Relaxed crystal structures

Ta2AsTe2 (R-3m), relaxed in PBEsol:
{"group": "R-3m", "cell": {"a": 3.777, "c": 28.774}, "sites": [["As", "3a", 0, 0, 0], ["Ta", "6c", 0, 0, 0.3781], ["Te", "6c", 0, 0, 0.225]]}

TaCoAs2 (Pnma), relaxed in PBEsol:
{"group": "Pnma", "cell": {"a": 5.753, "b": 3.469, "c": 12.623}, "sites": [["Ta", "4c", 0.2362, 0.25, 0.1276], ["Co", "4c", 0.446, 0.25, 0.9418], ["As", "4c", -0.0379, 0.25, 0.7359], ["As", "4c", 0.8111, 0.25, 0.0419]]}

TaAsTe (Immm), relaxed in r2SCAN:
{"group": "Immm", "cell": {"a": 3.658, "b": 12.911, "c": 5.388}, "sites": [["Ta", "4g", 0, 0.1129, 0], ["Te", "4h", 0, 0.2107, 0.5], ["As", "4j", 0.5, 0, 0.2489]]}

TaAs2 (Immm), relaxed in r2SCAN:
{"group": "Immm", "cell": {"a": 3.491, "b": 12.427, "c": 5.061}, "sites": [["Ta", "4g", 0, 0.1248, 0], ["As", "4h", 0, 0.2129, 0.5], ["As", "4j", 0.5, 0, 0.2622]]}

TaOsAs (F-43m), relaxed in r2SCAN:
{"group": "F-43m", "cell": {"a": 5.986}, "sites": [["Ta", "4a", 0, 0, 0], ["Os", "4c", 0.25, 0.25, 0.25], ["As", "4b", 0.5, 0.5, 0.5]]}

TaPtAs (Pnma), relaxed in PBEsol:
{"group": "Pnma", "cell": {"a": 6.75, "b": 3.53, "c": 8.322}, "sites": [["Ta", "4c", -0.0123, 0.25, 0.1336], ["Pt", "4c", 0.1914, 0.25, 0.6226], ["As", "4c", 0.3165, 0.25, 0.9017]]}

TaCoAs2 (P63/mmc), relaxed in r2SCAN:
{"group": "P6_3/mmc", "cell": {"a": 3.497, "c": 11.671}, "sites": [["Ta", "2b", 0, 0, 0.25], ["Co", "2a", 0, 0, 0], ["As", "4f", "1/3", "2/3", 0.1047]]}

Ta4Ir5As5 (I-4), relaxed in PBEsol:
{"group": "I-4", "cell": {"a": 9.355, "c": 6.001}, "sites": [["Ta", "8g", 0.199, 0.4019, -0.0012], ["Ir", "2c", 0, 0.5, 0.25], ["Ir", "8g", 0.2119, 0.8927, 0.2661], ["As", "2b", 0, 0, 0.5], ["As", "8g", 0.2146, 0.4072, 0.4976]]}
